Relaxed structures: R-3c RhF3(01-12) on R-3c TeO3(01-12)

1 cell of RhF3(01-12) on 1 of TeO3(01-12), with [2-1-10] along [2-1-10]; the film is strained by +0.9% and −2.4% in the plane and +0.3% along its normal. The learned potential PET-MAD placed the film on the substrate, for up to three pairs of terminations. DFT then relaxed up to 6 Å on each side of the interface, with the rest of the substrate held and the rest of the film rigid, and the same atoms of each slab alone.

The interface (42 F, 36 O, 14 Rh and 12 Te atoms), relaxed in r2SCAN+rVV10:
104
Lattice="4.883 0 0 0 5.1811 0 0 0 60.48" pbc="T T F"
O 1.808 4.127 7.037
O 3.468 2.418 8.209
O 4.136 5.045 8.311
Te 2.454 4.055 8.712
Te 4.869 1.45 9.061
O 1.648 0.573 9.346
O 0.911 3.06 9.441
O 3.135 3.898 10.579
O 4.087 1.294 10.745
O 1.568 2.102 11.92
O 0.856 4.711 11.904
Te 2.444 3.747 12.414
Te 0.004 1.151 12.493
O 3.319 0.186 12.969
O 4.005 2.777 12.969
O 0.686 1.013 14.244
O 1.755 3.604 14.244
O 3.319 1.84 15.519
O 4.005 4.431 15.519
Te 0 0.869 16.018
Te 2.442 3.459 16.018
O 0.877 2.487 16.517
O 1.564 5.078 16.517
O 4.196 0.724 17.792
O 3.128 3.314 17.792
O 1.564 1.551 19.067
O 0.877 4.141 19.067
Te 0 0.579 19.566
Te 2.442 3.17 19.566
O 4.005 2.198 20.065
O 3.319 4.788 20.065
O 0.686 0.434 21.34
O 1.755 3.025 21.34
O 3.319 1.261 22.615
O 4.005 3.852 22.615
Te 4.88 0.289 23.144
Te 2.44 2.882 23.105
O 0.876 1.919 23.627
O 1.575 4.505 23.627
O 4.197 0.148 24.939
O 3.163 2.737 24.867
O 1.544 0.975 26.166
O 0.85 3.534 26.158
Te 2.433 2.589 26.602
Te 4.875 5.168 26.76
O 3.928 1.611 27.245
O 3.273 4.175 27.218
F 1.667 2.47 28.429
O 0.744 5.066 28.465
F 3.174 0.475 29.679
F 4.065 3.061 29.669
Rh 4.841 4.78 30.237
Rh 2.409 2.183 30.293
F 0.749 1.294 30.878
F 1.607 3.884 30.876
F 3.205 1.94 32.064
F 4.027 4.528 32.065
F 1.583 0.034 33.226
F 0.743 2.624 33.224
Rh 2.38 1.722 33.853
Rh 4.826 4.313 33.851
F 4.022 0.82 34.479
F 3.186 3.411 34.475
F 1.55 1.509 35.635
F 0.776 4.097 35.635
F 4.025 2.192 36.792
F 3.19 4.787 36.787
Rh 2.385 1.287 37.421
Rh 4.825 3.877 37.422
F 0.744 0.381 38.048
F 1.581 2.971 38.053
F 3.217 1.067 39.208
F 3.992 3.66 39.209
F 0.749 1.757 40.361
F 1.584 4.344 40.365
Rh 2.384 0.847 40.995
Rh 4.826 3.438 40.995
F 3.186 2.532 41.622
F 4.022 5.123 41.626
F 1.55 0.63 42.782
F 0.776 3.218 42.782
F 4.025 1.314 43.938
F 3.19 3.908 43.934
Rh 2.385 0.409 44.568
Rh 4.825 2.998 44.568
F 1.581 2.093 45.2
F 0.744 4.683 45.195
F 3.217 0.188 46.355
F 3.992 2.781 46.356
F 0.749 0.878 47.508
F 1.584 3.465 47.512
Rh 4.822 2.561 48.145
Rh 2.38 5.152 48.139
F 3.18 1.658 48.762
F 4.017 4.25 48.765
F 0.791 2.346 49.928
F 1.581 4.94 49.925
F 4.109 0.438 51.109
F 3.264 3.022 51.111
Rh 0.041 2.133 51.736
Rh 2.479 4.713 51.734
F 1.657 1.201 52.415
F 0.876 3.791 52.398
F 3.27 4.452 53.417

The strained slab of R-3c RhF3(01-12) alone (42 F and 14 Rh atoms), relaxed in r2SCAN+rVV10:
56
Lattice="4.883 0 0 0 5.1811 0 0 0 38.4" pbc="T T F"
F 1.464 2.432 6.801
F 3.109 0.503 7.812
F 3.881 3.107 7.816
Rh 2.279 2.171 8.477
Rh 4.715 4.752 8.492
F 0.657 1.251 9.124
F 1.486 3.859 9.107
F 3.193 1.947 10.282
F 3.962 4.541 10.273
F 1.585 0.037 11.437
F 0.74 2.631 11.435
Rh 2.383 1.731 12.057
Rh 4.826 4.322 12.053
F 4.018 0.828 12.685
F 3.182 3.419 12.68
F 1.546 1.517 13.841
F 0.772 4.105 13.84
F 4.021 2.2 14.997
F 3.187 4.795 14.992
Rh 2.381 1.295 15.627
Rh 4.821 3.885 15.627
F 0.74 0.389 16.253
F 1.577 2.979 16.258
F 3.214 1.075 17.413
F 3.988 3.668 17.414
F 0.745 1.765 18.566
F 1.58 4.352 18.57
Rh 2.38 0.855 19.2
Rh 4.822 3.447 19.2
F 3.182 2.54 19.827
F 4.018 5.131 19.832
F 1.546 0.638 20.988
F 0.772 3.226 20.987
F 4.021 1.322 22.144
F 3.187 3.916 22.139
Rh 2.381 0.417 22.773
Rh 4.821 3.006 22.774
F 1.577 2.101 23.405
F 0.74 4.691 23.4
F 3.214 0.196 24.56
F 3.988 2.789 24.561
F 0.745 0.886 25.713
F 1.58 3.473 25.717
Rh 2.376 5.16 26.344
Rh 4.819 2.569 26.351
F 3.177 1.666 26.967
F 4.013 4.258 26.97
F 0.787 2.354 28.133
F 1.577 4.948 28.13
F 4.105 0.446 29.314
F 3.26 3.03 29.317
Rh 0.037 2.141 29.941
Rh 2.475 4.721 29.939
F 1.653 1.209 30.62
F 0.872 3.799 30.603
F 3.266 4.46 31.623
